Relaxed surfaces of TiSnPd2 (Fm-3m)

Miller indices refer to the conventional cell with roughly a = 6.3 Å. A slab's termination, or an adsorbate's site, needn't be the most stable one. Unless it was free, the lattice is the bulk crystal's, which may come from another functional.

A (110) slab (14 Pd, 7 Sn and 7 Ti atoms), relaxed in PBEsol:
28
Lattice="4.5102 0 0 0 6.3784 0 0 0 28.2306" pbc="T T F"
Sn 0 3.189 7.169
Ti 0 0 7.432
Pd 2.255 1.502 7.488
Pd 2.255 4.877 7.488
Pd 0 1.636 9.529
Pd 0 4.743 9.529
Ti 2.255 3.189 9.558
Sn 2.255 0 9.707
Ti 0 0 11.834
Sn 0 3.189 11.83
Pd 2.255 1.618 11.912
Pd 2.255 4.761 11.912
Sn 2.255 0 14.115
Pd 0 1.6 14.115
Ti 2.255 3.189 14.115
Pd 0 4.778 14.115
Pd 2.255 1.618 16.318
Pd 2.255 4.761 16.318
Ti 0 0 16.397
Sn 0 3.189 16.4
Sn 2.255 0 18.523
Pd 0 1.636 18.702
Ti 2.255 3.189 18.673
Pd 0 4.743 18.702
Pd 2.255 1.502 20.743
Pd 2.255 4.877 20.743
Ti 0 0 20.799
Sn 0 3.189 21.061

A (111) slab (16 Pd, 8 Sn and 8 Ti atoms), relaxed in PBEsol:
32
Lattice="4.5102 0 0 0 7.8119 0 0 0 29.4303" pbc="T T F"
Sn 0 2.255 7.624
Pd 2.255 0.966 8.394
Pd 0 4.863 8.474
Ti 2.255 3.58 9.051
Ti 0 7.51 9.219
Pd 2.255 6.191 9.661
Pd 0 2.299 10.425
Sn 2.255 0.916 11.02
Sn 0 5.058 11.096
Pd 2.255 3.641 11.704
Pd 0 7.655 12.179
Ti 2.255 6.268 12.725
Ti 0 2.502 12.971
Pd 2.255 1.025 13.73
Pd 0 5.346 13.952
Sn 2.255 3.798 14.481
Sn 0 0.108 14.949
Pd 2.255 6.371 15.479
Pd 0 2.881 15.7
Ti 2.255 1.404 16.46
Ti 0 5.45 16.706
Pd 2.255 4.062 17.251
Pd 0 0.265 17.726
Sn 2.255 6.659 18.334
Sn 0 2.99 18.411
Pd 2.255 1.607 19.005
Pd 0 5.527 19.769
Ti 2.255 4.208 20.211
Ti 0 0.326 20.379
Pd 0 2.94 21.036
Pd 2.255 6.855 20.956
Sn 2.255 1.651 21.806

A (331) slab (28 Pd, 14 Sn and 14 Ti atoms), relaxed in PBEsol with the first 22 atoms held:
56
Lattice="9.0204 0 0 2.2551 9.8298 0 0 0 24.9431" pbc="T T F"
Pd 2.255 8.795 10.642
Pd 6.765 8.795 10.642
Ti 4.51 7.243 11.008
Ti 9.02 7.243 11.008
Pd 2.255 5.691 11.374
Pd 6.765 5.691 11.374
Sn 4.51 4.139 11.74
Sn 9.02 4.139 11.74
Pd 2.255 2.587 12.106
Pd 6.765 2.587 12.106
Ti 4.51 1.035 12.472
Ti 9.02 1.035 12.472
Pd 4.51 9.312 12.837
Pd 9.02 9.312 12.837
Sn 2.255 7.76 13.203
Sn 6.765 7.76 13.203
Pd 4.51 6.208 13.569
Pd 9.02 6.208 13.569
Ti 2.255 4.656 13.935
Ti 6.765 4.656 13.935
Pd 4.51 3.104 14.301
Pd 9.02 3.104 14.301
Sn 4.517 2.968 7.557
Pd 2.274 1.424 7.937
Pd 6.757 1.415 7.939
Ti 0.007 0.03 8.227
Ti 4.51 0.029 8.203
Pd 9.041 8.333 8.582
Pd 4.501 8.358 8.59
Sn 2.253 6.721 8.706
Sn 6.778 6.757 8.709
Pd 4.527 5.254 9.186
Pd 9.014 5.207 9.29
Ti 2.297 3.662 9.443
Ti 6.733 3.663 9.448
Pd 9.026 2.329 9.488
Pd 4.513 1.937 10.139
Sn 6.854 0.549 10.36
Sn 2.168 0.554 10.362
Sn 2.342 1.516 14.581
Sn 6.677 1.521 14.583
Pd 9.017 0.132 14.804
Ti 4.469 8.237 15.5
Ti 9.053 8.237 15.495
Pd 6.76 9.57 15.455
Pd 6.772 6.693 15.653
Pd 2.238 6.645 15.757
Sn 9.008 5.142 16.235
Sn 4.513 5.179 16.237
Pd 2.264 3.541 16.353
Pd 6.745 3.566 16.361
Ti 4.503 2.039 16.716
Ti 9.021 2.04 16.74
Pd 2.236 0.646 17.007
Pd 6.774 0.655 17.004
Sn 2.248 8.931 17.386

A (211) slab (16 Pd, 8 Sn and 8 Ti atoms), relaxed in PBEsol with the first 16 atoms held:
32
Lattice="4.5102 0 0 0 11.0477 0 0 0 23.8139" pbc="T T F"
Sn 2.255 1.841 9.954
Pd 2.255 4.603 9.954
Ti 2.255 7.365 9.954
Pd 2.255 10.127 9.954
Pd 0 0.921 11.256
Ti 0 3.683 11.256
Pd 0 6.444 11.256
Sn 0 9.206 11.256
Ti 2.255 0 12.558
Pd 2.255 2.762 12.558
Sn 2.255 5.524 12.558
Pd 2.255 8.286 12.558
Sn 0 1.841 13.86
Pd 0 4.603 13.86
Ti 0 7.365 13.86
Pd 0 10.127 13.86
Sn 2.255 9.257 7.347
Pd 2.255 0.921 7.527
Ti 2.255 3.614 7.594
Pd 2.255 6.551 7.639
Pd 0 2.538 8.309
Sn 0 5.366 8.451
Ti 0 10.956 8.544
Pd 0 8.224 8.7
Pd 2.255 6.506 15.114
Ti 2.255 3.774 15.27
Sn 2.255 9.364 15.363
Pd 2.255 1.144 15.505
Ti 0 0.069 16.22
Pd 0 8.179 16.175
Pd 0 2.761 16.287
Sn 0 5.473 16.467
